Relaxed surfaces of Ba2Zn3Ga5 (P-4m2)

Miller indices refer to the conventional cell with roughly a = 4.5 Å, c = 11.1 Å. A slab's termination, or an adsorbate's site, needn't be the most stable one. Unless it was free, the lattice is the bulk crystal's, which may come from another functional.

A (001) slab with Ba2Ga4 beyond the crystal's formula (Ba4Ga9Zn3), relaxed in r2SCAN+rVV10:
16
Lattice="4.4643 0 0 0 4.4643 0 0 0 32.0787" pbc="T T F"
Ba 0 2.232 8.008
Ga 2.232 0 9.109
Ga 0 0 10.622
Ga 2.232 2.232 10.616
Ga 0 2.232 12.054
Ba 2.232 0 13.309
Zn 0 2.232 14.697
Zn 0 0 16.039
Ga 2.232 2.232 16.039
Zn 2.232 0 17.381
Ba 0 2.232 18.77
Ga 2.232 0 20.025
Ga 0 0 21.457
Ga 2.232 2.232 21.462
Ga 0 2.232 22.969
Ba 2.232 0 24.071

A (001) slab with Ba4Ga6Zn2 beyond the crystal's formula (Ba8Ga16Zn8), relaxed in r2SCAN+rVV10:
32
Lattice="6.3135 0 0 0 6.3135 0 0 0 34.8305" pbc="T T F"
Ba 1.578 1.578 9.325
Ba 4.735 4.735 9.323
Ga 1.578 4.735 10.446
Zn 4.735 1.578 10.541
Ga 0 3.158 11.95
Ga 3.157 3.158 11.95
Ga 0 6.312 11.95
Ga 3.157 6.312 11.95
Ga 1.578 1.578 13.404
Ga 4.735 4.735 13.414
Ba 4.735 1.578 14.697
Ba 1.578 4.735 14.679
Zn 1.578 1.578 16.06
Zn 4.735 4.735 16.075
Zn 0.013 0 17.415
Ga 3.144 0 17.415
Ga 0.013 3.157 17.415
Zn 3.143 3.157 17.415
Zn 4.735 1.578 18.755
Zn 1.578 4.735 18.77
Ba 4.735 4.735 20.134
Ba 1.578 1.578 20.151
Ga 4.735 1.578 21.417
Ga 1.578 4.735 21.426
Ga 0 0.001 22.881
Ga 3.157 0.001 22.881
Ga 0 3.156 22.881
Ga 3.157 3.156 22.881
Zn 4.735 4.735 24.29
Ga 1.578 1.578 24.385
Ba 4.735 1.578 25.507
Ba 1.578 4.735 25.506

A (001) slab with Ba4Ga4Zn4 beyond the crystal's formula (Ba8Ga14Zn10), relaxed in r2SCAN+rVV10:
32
Lattice="6.3135 0 0 0 6.3135 0 0 0 34.6242" pbc="T T F"
Ba 4.735 1.578 9.288
Ba 1.578 4.735 9.295
Ga 4.735 4.735 10.195
Zn 1.578 1.578 10.881
Zn 3.327 3.323 11.889
Ga 6.18 3.286 11.89
Zn 6.143 6.147 11.889
Ga 3.29 6.184 11.89
Zn 4.735 1.578 13.214
Zn 1.578 4.735 13.202
Ba 1.578 1.578 14.527
Ba 4.735 4.735 14.699
Ga 1.578 4.735 15.834
Ga 4.735 1.578 15.855
Ga 0.027 0 17.312
Ga 3.13 0 17.312
Ga 0.027 3.157 17.312
Ga 3.13 3.157 17.312
Ga 1.578 1.578 18.79
Ga 4.735 4.735 18.769
Ba 4.735 1.578 19.926
Ba 1.578 4.735 20.097
Zn 1.578 1.578 21.422
Zn 4.735 4.735 21.411
Ga 3.29 0.129 22.734
Zn 6.143 0.166 22.736
Zn 3.327 2.99 22.736
Ga 6.18 3.027 22.734
Zn 1.578 4.735 23.743
Ga 4.735 1.578 24.43
Ba 1.578 1.578 25.33
Ba 4.735 4.735 25.336
